Relaxed structures from a DFT study of interstitial H in amorphous In-Ga oxide (In:Ga = 1:5)

They can include metastable forms and reference structures, such as a clean host or a free molecule. Learned potentials proposed many of the starting structures, and made any amorphous part.

A periodic cell (Ga60HIn12O108, charge +1), relaxed in HSE06:
181
Lattice="13.1346 0 0 0 13.1346 0 0 0 13.1346" pbc="T T T"
O 9.327 1.827 0.215
O 6.666 9.654 0.243
Ga 0.577 6.47 0.398
O 1.083 12.637 0.42
Ga 2.11 9.422 0.573
Ga 10.499 7.544 0.717
O 9.366 9.073 0.723
O 11.669 10.958 0.724
O 7.796 4.555 0.992
Ga 0.093 3.296 1.081
O 8.725 11.571 1.056
Ga 3.212 2.122 1.189
O 4.538 7.335 1.179
O 1.794 7.684 1.191
O 6.857 0.681 1.372
O 0.113 5.109 1.548
In 6.47 2.94 1.568
O 11.97 2.221 1.74
O 3.493 0.367 1.822
Ga 10.213 2.122 1.797
Ga 5.185 12.767 1.838
O 1.593 2.545 1.929
In 5.522 9.046 1.878
O 4.438 3.236 1.955
Ga 1.981 12.423 1.97
O 9.983 6.363 2.056
O 2.181 10.55 2.103
O 11.644 8.266 2.192
Ga 8.23 12.862 2.235
Ga 8.584 10.135 2.287
Ga 8.788 5.064 2.439
Ga 11.717 10.101 2.377
Ga 3.165 7.226 2.542
O 5.296 11.023 2.464
O 7.448 8.769 2.831
O 9.765 3.592 2.895
O 2.687 5.485 2.916
O 9.548 0.77 2.956
O 10.134 10.449 3.287
O 1.31 0.058 3.496
Ga 3.845 4.142 3.499
Ga 10.919 7.191 3.488
O 4.416 8.321 3.484
O 7.792 11.569 3.523
O 6.817 3.048 3.625
In 0.725 5.3 3.586
O 12.93 10.471 3.605
O 5.558 0.135 3.668
Ga 1.289 1.979 3.692
Ga 1.468 9.836 3.674
O 7.807 5.83 3.806
O 1.817 8.037 3.876
Ga 6.052 11.524 4.128
O 0.088 3.359 4.179
O 11.894 5.827 4.167
O 2.9 2.771 4.33
Ga 7.952 7.665 4.251
In 11.139 3.886 4.436
O 4.961 5.123 4.483
Ga 6.65 4.627 4.629
O 9.723 8.014 4.571
Ga 9.838 0.728 4.81
In 6.306 1.453 5.036
Ga 10.044 10.485 5.12
O 11.197 1.879 5.151
Ga 4.988 8.605 5.189
O 1.818 10.675 5.293
Ga 1.49 12.557 5.272
O 5.081 10.49 5.357
O 1.237 5.883 5.52
O 6.681 7.94 5.55
O 1.157 1.368 5.614
O 8.336 1.565 5.562
Ga 2.032 7.528 5.657
O 9.8 12.271 5.681
O 9.708 4.457 5.896
O 3.241 13.098 5.908
Ga 3.091 1.927 5.994
O 11.499 9.652 5.996
Ga 12.765 2.246 6.128
O 6.329 12.603 6.12
O 4.878 2.334 6.233
O 3.769 7.711 6.212
O 13.055 12.073 6.244
O 8.629 10.008 6.282
O 7.113 4.146 6.403
Ga 0.175 10.183 6.367
Ga 8.667 3.09 6.544
Ga 4.578 11.97 6.472
O 12.26 3.916 6.782
Ga 13.076 5.608 6.814
O 1.054 8.539 6.826
Ga 10.671 8.307 6.916
O 11.605 6.696 6.989
O 9.145 7.247 7.04
In 8.111 11.909 6.98
Ga 10.056 5.663 7.245
O 2.365 2.84 7.533
O 3.999 5.208 7.512
In 7.577 8.511 7.452
In 5.492 3.762 7.638
O 12.513 1.483 7.817
Ga 4.279 7.086 7.933
Ga 12.855 12.81 7.891
O 9.475 2.391 8.03
O 5.554 8.531 8.053
O 0.969 5.633 8.241
O 4.353 11.36 8.186
O 6.662 1.855 8.266
Ga 2.417 4.592 8.252
O 0.102 10.188 8.337
O 1.439 12.891 8.527
O 10.381 9.211 8.612
In 11.437 3.037 8.748
Ga 1.437 8.824 8.72
O 7.332 10.485 8.73
O 3.724 0.744 8.822
Ga 2.052 1.519 8.797
O 8.497 12.784 8.808
O 10.165 4.86 8.87
O 2.82 7.522 8.922
Ga 5.51 10.133 8.945
O 11.494 12.165 8.939
Ga 8.28 1.465 9.052
O 5.426 6.181 9.318
Ga 11.698 10.347 9.283
Ga 2.877 11.977 9.32
Ga 5.24 1.53 9.399
O 8.055 7.508 9.423
H 4.861 5.492 9.696
O 2.504 10.126 9.702
O 5.106 3.369 9.757
O 2.443 4.737 10.112
Ga 9.605 8.279 10.056
Ga 8.248 11.447 10.143
O 1.201 2.197 10.207
O 12.382 4.271 10.198
O 0.683 7.916 10.207
Ga 6.856 6.579 10.393
O 10.977 1.752 10.493
Ga 10.968 5.389 10.466
Ga 2.055 6.571 10.486
Ga 11.2 13.08 10.53
O 10.987 7.202 10.573
O 5.11 10.119 10.721
O 8.266 1.813 10.848
O 5.521 0.614 10.908
Ga 0.917 3.986 11.018
O 7.268 4.913 11.114
Ga 3.411 9.386 11.132
O 11.599 9.904 11.07
O 9.788 12.078 11.1
O 2.672 12.584 11.064
O 8.758 9.503 11.216
Ga 12.566 8.372 11.442
Ga 5.668 3.877 11.48
O 3.337 7.571 11.498
O 12.688 12.708 11.516
O 7.244 11.86 11.605
Ga 9.785 2.484 11.701
O 9.985 4.348 11.797
Ga 4.051 0.235 11.931
In 1.145 0.965 11.919
O 1.07 5.747 11.94
O 6.358 7.466 11.921
In 7.148 0.745 12.291
O 4.6 5.057 12.267
Ga 5.816 10.858 12.285
O 0.486 2.92 12.502
Ga 8.453 5.159 12.503
O 0.738 9.726 12.518
O 3.13 1.691 12.564
Ga 4.663 6.803 12.574
O 8.997 6.912 12.644
Ga 7.869 8.46 12.593
O 6.188 2.598 12.696
In 9.957 10.763 12.661
Ga 13.099 11.387 12.753
O 12.141 7.36 12.937
O 3.656 9.899 12.884
O 5.075 12.353 13.098

A periodic cell (Ga60HIn12O108, charge +1), relaxed in r2SCAN:
181
Lattice="13.1346 0 0 0 13.1346 0 0 0 13.1346" pbc="T T T"
O 4.014 9.645 0.063
O 9.357 1.8 0.183
O 6.752 9.621 0.158
Ga 0.617 6.543 0.406
O 1.076 12.686 0.474
Ga 10.514 7.533 0.706
O 9.442 9.061 0.695
O 11.909 10.748 0.654
Ga 2.332 9.476 0.768
O 7.638 4.643 0.934
O 8.813 11.563 1.023
Ga 0.064 3.384 1.129
O 4.795 7.101 1.081
Ga 3.17 2.168 1.182
O 6.885 0.687 1.346
O 1.892 7.722 1.255
H 5.286 6.336 1.416
In 6.423 2.928 1.56
O 0.168 5.2 1.577
Ga 10.104 2.17 1.79
In 5.502 9.13 1.759
Ga 5.2 12.824 1.849
O 3.503 0.438 1.858
O 4.378 3.325 1.908
O 1.529 2.532 1.951
O 11.8 2.703 2.048
O 9.993 6.304 1.997
Ga 1.996 12.488 2.014
O 11.711 8.172 2.207
Ga 8.624 10.108 2.23
O 2.268 10.622 2.229
Ga 8.263 12.842 2.203
Ga 8.683 5.111 2.367
Ga 11.794 10.013 2.378
O 5.363 11.078 2.449
Ga 3.034 7.235 2.728
O 7.43 8.778 2.767
O 9.599 0.741 2.923
O 9.435 3.541 2.896
O 2.659 5.475 2.972
O 10.189 10.425 3.233
O 4.397 8.327 3.351
O 1.3 0.071 3.538
Ga 3.871 4.144 3.536
Ga 10.893 7.126 3.474
O 7.847 11.552 3.505
O 6.65 3.057 3.636
O 12.96 10.454 3.634
O 5.603 0.183 3.675
In 0.689 5.286 3.656
Ga 1.333 1.982 3.751
O 7.759 5.874 3.764
Ga 1.51 9.883 3.775
O 1.798 8.058 3.976
O 11.826 5.733 4.148
Ga 6.106 11.571 4.14
In 11.095 3.76 4.186
Ga 7.922 7.7 4.216
O 0.13 3.341 4.306
O 2.951 2.763 4.36
O 4.978 5.258 4.388
O 9.706 8.023 4.509
Ga 6.638 4.649 4.629
Ga 9.828 0.701 4.802
In 6.244 1.494 5.139
O 11.2 1.857 5.118
Ga 4.946 8.623 5.113
Ga 10.038 10.48 5.075
O 5.029 10.493 5.276
Ga 1.498 12.587 5.333
O 1.852 10.7 5.389
O 8.319 1.547 5.514
O 6.629 7.968 5.492
O 1.187 5.869 5.583
O 1.177 1.368 5.66
O 9.79 12.243 5.678
O 9.744 4.396 5.799
Ga 2.034 7.476 5.756
O 3.271 13.123 5.918
O 11.489 9.636 5.96
Ga 3.096 1.967 6.083
Ga 12.768 2.305 6.11
O 6.333 12.547 6.097
O 3.794 7.696 6.175
O 13.01 12.071 6.208
O 8.646 9.949 6.285
O 4.855 2.429 6.366
O 7.115 4.114 6.361
Ga 0.147 10.181 6.381
Ga 8.679 3.069 6.498
Ga 4.562 11.927 6.459
O 12.258 3.917 6.887
Ga 13.024 5.615 6.893
O 9.079 7.217 6.944
Ga 10.587 8.312 6.854
O 1.045 8.528 6.855
O 11.551 6.708 6.958
In 8.107 11.847 7.017
Ga 10.016 5.633 7.138
O 3.8 5.202 7.388
In 7.476 8.451 7.44
O 2.228 2.853 7.56
In 5.512 4.021 7.743
O 12.493 1.466 7.783
Ga 4.343 6.997 7.907
Ga 12.805 12.799 7.859
O 9.473 2.337 7.989
O 5.478 8.593 8.083
O 6.675 1.781 8.219
O 4.337 11.389 8.192
Ga 2.34 4.595 8.285
O 0.911 5.694 8.33
O 0.125 10.214 8.319
O 1.372 12.887 8.542
O 5.848 6.011 8.618
O 10.426 9.209 8.585
In 11.409 3.005 8.717
Ga 1.496 8.833 8.703
O 3.629 0.75 8.835
Ga 1.944 1.528 8.81
O 10.067 4.838 8.793
O 7.275 10.482 8.785
O 8.566 12.734 8.831
O 2.883 7.491 8.922
O 11.47 12.146 8.944
Ga 8.27 1.416 9.02
Ga 5.431 10.145 9.036
Ga 5.21 1.506 9.29
Ga 11.742 10.339 9.287
Ga 2.852 12.009 9.308
O 8.079 7.525 9.356
O 5.026 3.309 9.723
O 2.471 10.155 9.679
Ga 9.577 8.305 9.963
Ga 6.793 6.467 10.083
O 1.102 2.206 10.239
O 12.299 4.269 10.206
O 2.382 4.706 10.155
O 0.686 7.908 10.154
Ga 8.263 11.412 10.177
Ga 10.824 5.309 10.405
Ga 2.047 6.564 10.447
O 10.997 1.733 10.5
O 10.899 7.134 10.514
Ga 11.214 13.059 10.54
O 5.485 0.61 10.842
O 8.254 1.795 10.82
O 4.898 10.243 10.798
Ga 0.83 4 11.039
O 7.18 4.891 11.013
O 11.736 9.831 11.074
O 9.819 12.052 11.142
O 2.64 12.558 11.097
Ga 12.384 8.091 11.212
O 8.812 9.523 11.164
Ga 3.158 9.544 11.307
Ga 5.561 3.873 11.404
O 12.719 12.655 11.514
O 6.306 7.498 11.588
O 3.206 7.672 11.552
O 7.22 11.855 11.604
Ga 9.763 2.465 11.664
O 9.881 4.339 11.77
Ga 4.034 0.272 11.895
In 1.114 0.981 11.944
O 1.014 5.79 11.936
In 7.094 0.749 12.246
O 4.55 5.096 12.223
Ga 4.673 6.864 12.315
Ga 5.791 10.866 12.303
Ga 8.323 5.17 12.421
Ga 7.838 8.425 12.415
O 1.403 9.955 12.396
O 3.092 1.727 12.553
O 0.361 2.934 12.55
O 8.934 6.907 12.6
O 6.123 2.612 12.665
In 10.104 10.712 12.663
Ga 0.166 11.329 12.685
O 12.167 7.421 12.915
O 5.035 12.383 13.102

A periodic cell (Ga60HIn12O108, charge +1), relaxed in HSE06:
181
Lattice="13.1346 0 0 0 13.1346 0 0 0 13.1346" pbc="T T T"
O 6.736 9.622 0.131
O 3.981 9.65 0.061
O 9.37 1.81 0.184
Ga 0.614 6.53 0.41
O 1.073 12.698 0.491
Ga 10.506 7.542 0.704
O 9.442 9.068 0.693
O 11.887 10.765 0.662
Ga 2.311 9.475 0.775
O 7.648 4.638 0.927
O 4.865 7.125 1.035
O 8.81 11.559 1.027
Ga 0.069 3.369 1.131
Ga 3.167 2.157 1.198
O 6.875 0.688 1.333
O 1.887 7.716 1.265
H 5.358 6.377 1.39
In 6.412 2.94 1.551
O 0.181 5.184 1.579
In 5.491 9.137 1.737
Ga 10.117 2.161 1.791
Ga 5.199 12.814 1.842
O 3.506 0.427 1.862
O 4.374 3.319 1.918
O 1.534 2.532 1.965
O 11.815 2.664 2.03
O 9.985 6.306 1.983
Ga 1.993 12.491 2.026
O 11.691 8.181 2.208
Ga 8.614 10.11 2.235
O 2.252 10.624 2.234
Ga 8.251 12.842 2.193
Ga 8.69 5.105 2.358
Ga 11.766 10.02 2.379
O 5.351 11.071 2.444
O 7.414 8.781 2.745
Ga 2.997 7.249 2.759
O 9.577 0.744 2.923
O 9.47 3.552 2.885
O 2.646 5.488 3
O 4.402 8.303 3.331
O 10.168 10.416 3.251
Ga 3.855 4.146 3.537
Ga 10.878 7.122 3.463
O 7.825 11.552 3.486
O 1.307 0.077 3.552
O 6.668 3.043 3.616
O 12.94 10.473 3.616
O 5.606 0.176 3.671
In 0.672 5.267 3.657
O 7.745 5.862 3.743
Ga 1.326 1.985 3.762
Ga 1.482 9.905 3.779
O 1.797 8.093 3.995
O 11.812 5.723 4.122
Ga 6.093 11.565 4.133
In 11.083 3.762 4.208
Ga 7.904 7.692 4.183
O 0.113 3.337 4.301
O 2.939 2.769 4.372
O 4.98 5.223 4.399
O 9.68 8.005 4.484
Ga 6.641 4.627 4.615
Ga 9.811 0.701 4.797
In 6.247 1.482 5.126
O 11.186 1.856 5.113
Ga 4.938 8.62 5.097
Ga 10.033 10.478 5.092
O 5.008 10.491 5.261
Ga 1.488 12.597 5.347
O 1.823 10.712 5.39
O 8.31 1.554 5.514
O 6.63 7.986 5.47
O 1.158 5.9 5.563
O 1.167 1.377 5.668
O 9.762 12.244 5.669
O 9.733 4.391 5.812
Ga 2.024 7.49 5.767
O 3.264 13.123 5.929
O 11.49 9.635 5.969
Ga 3.103 1.965 6.086
Ga 12.747 2.287 6.114
O 6.329 12.526 6.089
O 3.792 7.695 6.167
O 13.014 12.078 6.242
O 8.646 9.957 6.306
O 4.869 2.417 6.355
O 7.105 4.106 6.356
Ga 0.148 10.191 6.41
Ga 8.666 3.066 6.509
Ga 4.555 11.92 6.457
O 12.254 3.907 6.879
Ga 13.02 5.602 6.882
O 11.556 6.701 6.949
O 9.099 7.232 6.948
Ga 10.612 8.314 6.886
O 1.06 8.546 6.873
In 8.095 11.848 7.022
Ga 10.017 5.639 7.133
O 3.797 5.208 7.395
In 7.482 8.451 7.416
O 2.262 2.84 7.578
In 5.497 4.034 7.717
O 12.466 1.466 7.785
Ga 4.345 7.005 7.903
Ga 12.817 12.813 7.886
O 9.464 2.352 8.001
O 5.497 8.595 8.075
O 6.692 1.708 8.216
O 4.323 11.37 8.184
Ga 2.34 4.593 8.286
O 0.91 5.679 8.308
O 0.131 10.206 8.34
O 5.852 6.014 8.599
O 10.451 9.205 8.6
O 1.387 12.899 8.552
In 11.402 3.007 8.715
Ga 1.502 8.829 8.725
Ga 1.986 1.525 8.836
O 10.086 4.844 8.784
O 7.268 10.506 8.791
O 8.608 12.719 8.82
O 3.654 0.735 8.851
O 2.887 7.487 8.926
Ga 8.286 1.394 9.022
Ga 5.436 10.144 9.032
O 11.504 12.146 8.978
Ga 5.235 1.497 9.289
O 8.088 7.538 9.337
Ga 11.755 10.341 9.311
Ga 2.853 11.999 9.318
O 5.075 3.307 9.691
O 2.475 10.149 9.706
Ga 9.583 8.306 9.966
O 2.369 4.712 10.149
Ga 6.806 6.472 10.054
O 12.297 4.254 10.207
O 0.687 7.893 10.164
Ga 8.274 11.419 10.173
O 1.129 2.2 10.253
Ga 10.829 5.303 10.401
O 10.988 1.73 10.501
Ga 2.058 6.565 10.462
O 10.896 7.126 10.522
Ga 11.219 13.061 10.564
O 8.263 1.782 10.819
O 4.908 10.249 10.795
O 5.477 0.643 10.869
Ga 0.831 3.996 11.041
O 7.19 4.909 11.003
O 11.729 9.81 11.081
O 9.834 12.034 11.145
O 2.641 12.566 11.098
Ga 12.384 8.079 11.219
O 8.808 9.522 11.159
Ga 3.174 9.545 11.329
Ga 5.582 3.881 11.38
O 6.312 7.502 11.55
O 3.22 7.673 11.549
O 12.718 12.669 11.544
O 7.229 11.888 11.589
Ga 9.763 2.467 11.665
O 9.873 4.34 11.757
Ga 4.029 0.27 11.903
O 1.021 5.785 11.944
In 1.118 0.982 11.955
In 7.09 0.772 12.243
O 4.558 5.101 12.177
Ga 4.694 6.862 12.293
Ga 5.816 10.889 12.279
Ga 8.325 5.179 12.416
Ga 7.824 8.427 12.394
O 1.378 9.965 12.42
O 3.088 1.713 12.575
O 0.376 2.932 12.553
O 8.92 6.917 12.603
O 6.146 2.639 12.66
In 10.093 10.713 12.672
Ga 0.158 11.344 12.716
O 12.164 7.407 12.921
O 5.032 12.373 13.097

A periodic cell (Ga60HIn12O108, charge -1), relaxed in r2SCAN:
181
Lattice="13.1346 0 0 0 13.1346 0 0 0 13.1346" pbc="T T T"
O 6.615 9.646 0.122
O 9.404 1.785 0.159
Ga 0.581 6.497 0.406
Ga 2.202 9.388 0.47
O 1.031 12.607 0.456
Ga 10.466 7.547 0.671
O 9.336 9.065 0.717
O 11.615 10.948 0.7
O 7.722 4.587 0.904
Ga 0.069 3.343 1.131
O 8.672 11.572 1.087
Ga 3.169 2.126 1.19
O 4.59 7.269 1.195
O 1.826 7.686 1.186
O 6.894 0.751 1.414
In 6.415 2.981 1.572
O 0.141 5.15 1.582
Ga 10.114 2.134 1.794
In 5.431 9.108 1.782
O 3.46 0.386 1.854
Ga 5.189 12.864 1.857
O 1.535 2.509 1.952
O 11.822 2.622 2.05
O 4.379 3.248 1.961
O 10.004 6.298 1.978
Ga 1.984 12.375 1.976
O 2.267 10.504 2.053
O 11.633 8.239 2.172
Ga 8.719 5.085 2.348
Ga 8.577 10.117 2.284
Ga 11.707 10.075 2.345
Ga 8.207 12.861 2.288
O 5.344 11.092 2.403
Ga 3.188 7.207 2.543
O 7.377 8.795 2.762
O 9.6 0.722 2.948
O 9.487 3.527 2.897
O 2.692 5.472 2.937
O 10.138 10.455 3.279
Ga 10.89 7.144 3.445
O 1.317 0.031 3.499
Ga 3.861 4.142 3.543
O 4.343 8.418 3.459
O 12.984 10.506 3.483
O 6.69 3.05 3.649
In 0.731 5.343 3.633
Ga 1.491 9.787 3.615
O 7.804 11.569 3.587
O 5.567 0.173 3.699
Ga 1.341 1.959 3.745
O 7.764 5.84 3.724
O 1.742 7.966 3.872
O 11.851 5.766 4.119
Ga 6.038 11.544 4.114
In 11.153 3.768 4.169
Ga 7.905 7.668 4.152
O 0.159 3.362 4.288
O 2.952 2.743 4.369
O 4.962 5.202 4.465
O 9.674 8.014 4.465
Ga 6.642 4.647 4.627
Ga 9.845 0.693 4.83
In 6.25 1.489 5.15
O 11.222 1.853 5.111
Ga 10.027 10.452 5.118
Ga 4.977 8.617 5.197
O 5.059 10.506 5.305
O 1.832 10.624 5.251
Ga 1.523 12.526 5.27
O 8.335 1.554 5.524
O 6.663 7.889 5.458
O 1.171 1.336 5.627
O 1.229 5.851 5.583
Ga 2.035 7.494 5.663
O 9.795 12.235 5.71
O 9.791 4.409 5.783
O 3.262 13.095 5.902
O 11.518 9.612 5.958
Ga 3.11 1.94 6.083
Ga 12.787 2.283 6.111
O 3.773 7.631 6.148
O 13.086 12.026 6.233
O 6.298 12.615 6.182
O 8.627 9.949 6.293
O 4.868 2.425 6.373
O 7.154 4.155 6.364
Ga 0.206 10.141 6.38
Ga 8.706 3.094 6.479
Ga 4.558 11.922 6.498
O 12.288 3.906 6.874
Ga 13.098 5.589 6.899
Ga 10.681 8.304 6.945
O 1.086 8.507 6.854
O 11.636 6.7 6.962
O 9.171 7.215 6.981
In 8.066 11.839 7.013
Ga 10.099 5.622 7.137
O 3.836 5.173 7.422
In 7.524 8.394 7.412
O 2.263 2.789 7.586
O 5.501 8.667 7.748
O 12.51 1.447 7.778
In 5.564 4.039 7.764
Ga 4.343 7.012 7.882
Ga 12.891 12.792 7.873
O 9.515 2.383 7.973
O 4.246 11.239 8.145
O 6.712 1.945 8.241
Ga 2.394 4.536 8.324
O 0.129 10.159 8.342
O 0.94 5.604 8.363
O 10.402 9.226 8.605
O 1.446 12.83 8.581
In 11.463 3.026 8.726
O 5.847 6.082 8.652
O 3.738 0.698 8.813
O 10.164 4.872 8.807
Ga 1.497 8.792 8.755
O 7.275 10.494 8.794
O 8.488 12.806 8.801
Ga 2.051 1.457 8.859
O 2.884 7.458 8.931
O 11.506 12.153 8.907
Ga 8.303 1.497 9.019
Ga 5.433 10.041 9.031
Ga 5.258 1.547 9.299
Ga 11.729 10.346 9.288
O 8.06 7.561 9.407
Ga 2.919 11.893 9.392
O 5.004 3.342 9.746
O 2.474 10.069 9.799
Ga 9.597 8.308 10.043
H 4.929 8.642 10.035
Ga 8.196 11.487 10.142
O 1.14 2.169 10.235
O 12.331 4.252 10.239
O 2.42 4.662 10.188
Ga 6.751 6.522 10.157
O 0.668 7.851 10.181
Ga 10.932 5.406 10.417
O 11.003 1.744 10.467
Ga 2.048 6.516 10.489
Ga 11.206 13.068 10.497
O 10.974 7.216 10.56
O 4.927 10.871 10.687
O 8.289 1.854 10.819
O 5.561 0.689 10.861
O 7.174 4.893 11.001
Ga 3.691 9.281 11.01
O 9.806 12.051 11.045
Ga 0.859 3.954 11.06
O 11.62 9.898 11.072
O 2.631 12.653 11.084
O 8.737 9.512 11.209
Ga 5.566 3.873 11.431
Ga 12.579 8.356 11.423
O 12.666 12.682 11.523
O 3.227 7.516 11.606
Ga 9.811 2.512 11.652
O 9.923 4.378 11.748
O 7.35 11.919 11.709
O 6.291 7.385 11.77
Ga 4.077 0.295 11.856
In 1.129 0.929 11.945
O 1.017 5.707 11.964
In 7.158 0.81 12.292
Ga 5.806 10.998 12.288
O 4.558 4.977 12.394
Ga 8.344 5.178 12.39
Ga 7.779 8.423 12.482
O 0.741 9.698 12.533
O 3.107 1.725 12.558
O 0.353 2.871 12.554
Ga 4.629 6.742 12.57
O 8.936 6.917 12.599
O 6.166 2.626 12.686
In 9.873 10.778 12.655
Ga 13.069 11.342 12.748
O 12.126 7.356 12.923
O 3.817 9.791 12.856
O 5.099 12.505 13.118

A periodic cell (Ga60HIn12O108, charge -1), relaxed in HSE06:
181
Lattice="13.1346 0 0 0 13.1346 0 0 0 13.1346" pbc="T T T"
O 6.605 9.636 0.117
O 9.416 1.793 0.164
Ga 0.581 6.489 0.404
Ga 2.192 9.392 0.47
O 1.031 12.617 0.461
Ga 10.464 7.548 0.674
O 9.344 9.067 0.718
O 11.605 10.948 0.705
O 7.732 4.575 0.909
Ga 0.077 3.329 1.127
O 8.686 11.563 1.087
Ga 3.17 2.113 1.199
O 4.579 7.293 1.184
O 1.821 7.687 1.18
O 6.884 0.739 1.399
In 6.409 2.984 1.566
O 0.155 5.136 1.575
Ga 10.132 2.127 1.795
In 5.458 9.095 1.796
O 3.465 0.376 1.863
Ga 5.187 12.845 1.854
O 1.545 2.511 1.959
O 11.843 2.58 2.024
O 4.379 3.239 1.963
O 10.001 6.297 1.974
Ga 1.98 12.382 1.98
O 2.254 10.513 2.05
O 11.619 8.24 2.176
Ga 8.727 5.077 2.348
Ga 8.584 10.116 2.287
Ga 11.692 10.073 2.349
Ga 8.203 12.857 2.27
O 5.343 11.078 2.405
Ga 3.185 7.22 2.541
O 7.392 8.787 2.757
O 9.579 0.728 2.947
O 9.529 3.538 2.889
O 2.687 5.486 2.947
O 10.131 10.438 3.3
Ga 10.887 7.135 3.44
O 1.32 0.038 3.504
Ga 3.848 4.143 3.534
O 4.375 8.396 3.457
O 12.974 10.505 3.474
O 6.705 3.04 3.632
In 0.727 5.32 3.624
Ga 1.483 9.806 3.614
O 7.796 11.565 3.565
O 5.577 0.163 3.695
Ga 1.333 1.962 3.748
O 7.758 5.827 3.716
O 1.775 8 3.87
O 11.853 5.755 4.097
Ga 7.907 7.653 4.146
Ga 6.039 11.537 4.109
In 11.148 3.775 4.196
O 0.145 3.36 4.274
O 2.939 2.752 4.374
O 4.966 5.178 4.453
O 9.671 7.981 4.468
Ga 6.64 4.63 4.616
Ga 9.827 0.704 4.825
In 6.252 1.481 5.133
O 11.21 1.855 5.107
Ga 10.028 10.469 5.137
Ga 4.983 8.615 5.197
O 1.813 10.642 5.246
O 5.056 10.508 5.3
Ga 1.517 12.537 5.276
O 8.325 1.571 5.523
O 6.676 7.908 5.454
O 1.161 1.343 5.627
O 1.208 5.88 5.555
Ga 2.042 7.507 5.655
O 9.769 12.248 5.705
O 9.783 4.411 5.795
O 3.259 13.101 5.907
O 11.515 9.622 5.968
Ga 3.118 1.944 6.079
Ga 12.771 2.268 6.112
O 3.78 7.634 6.153
O 6.304 12.606 6.175
O 8.633 9.962 6.315
O 13.091 12.033 6.253
O 4.881 2.418 6.353
O 7.142 4.155 6.362
Ga 0.208 10.149 6.39
Ga 8.692 3.101 6.487
Ga 4.559 11.926 6.492
O 1.103 8.524 6.848
O 12.285 3.899 6.86
Ga 13.092 5.583 6.876
O 11.634 6.698 6.944
O 9.179 7.225 6.996
Ga 10.689 8.306 6.952
In 8.058 11.84 7.024
Ga 10.098 5.631 7.136
O 3.845 5.168 7.43
In 7.531 8.396 7.404
O 2.284 2.782 7.591
O 12.489 1.448 7.78
In 5.56 4.035 7.76
O 5.519 8.665 7.756
Ga 4.348 7.012 7.887
Ga 12.894 12.802 7.886
O 9.499 2.4 7.983
O 4.256 11.251 8.142
O 6.706 1.944 8.26
Ga 2.393 4.54 8.316
O 0.936 5.591 8.332
O 0.127 10.144 8.344
O 10.417 9.215 8.613
O 1.454 12.84 8.576
In 11.452 3.028 8.721
O 5.846 6.077 8.655
O 3.748 0.702 8.826
O 10.18 4.876 8.798
Ga 1.499 8.784 8.753
O 7.273 10.519 8.805
O 8.493 12.814 8.796
Ga 2.069 1.459 8.867
O 2.878 7.447 8.924
O 11.529 12.15 8.931
Ga 8.299 1.501 9.024
Ga 5.436 10.049 9.028
Ga 5.257 1.555 9.319
Ga 11.736 10.341 9.294
O 8.06 7.572 9.404
Ga 2.918 11.892 9.385
O 5.019 3.352 9.748
O 2.484 10.067 9.778
Ga 9.602 8.306 10.046
H 4.926 8.641 10.028
Ga 6.756 6.529 10.149
Ga 8.192 11.51 10.144
O 1.156 2.163 10.241
O 12.324 4.237 10.236
O 2.401 4.668 10.176
O 0.675 7.855 10.19
Ga 10.931 5.398 10.415
O 10.984 1.737 10.461
Ga 2.052 6.517 10.495
Ga 11.202 13.066 10.511
O 10.963 7.202 10.572
O 4.935 10.865 10.687
O 8.288 1.841 10.827
O 5.545 0.7 10.883
O 7.177 4.909 11.007
Ga 3.685 9.286 11.004
O 9.808 12.033 11.046
Ga 0.855 3.952 11.056
O 11.618 9.886 11.069
O 2.624 12.653 11.073
O 8.743 9.5 11.22
Ga 5.576 3.887 11.432
Ga 12.59 8.363 11.436
O 12.655 12.696 11.547
O 3.239 7.511 11.592
Ga 9.806 2.508 11.656
O 9.912 4.373 11.737
O 7.344 11.935 11.708
O 6.293 7.387 11.761
Ga 4.065 0.275 11.864
In 1.129 0.929 11.944
O 1.015 5.706 11.962
In 7.142 0.819 12.289
Ga 5.811 10.995 12.284
O 4.572 4.989 12.395
Ga 8.346 5.179 12.396
Ga 7.778 8.42 12.477
O 0.728 9.712 12.543
O 3.102 1.698 12.576
O 0.372 2.869 12.551
Ga 4.633 6.751 12.565
O 8.926 6.916 12.617
O 6.18 2.641 12.687
In 9.874 10.77 12.656
O 3.788 9.795 12.835
Ga 13.062 11.355 12.769
O 12.13 7.362 12.93
O 5.083 12.483 13.12
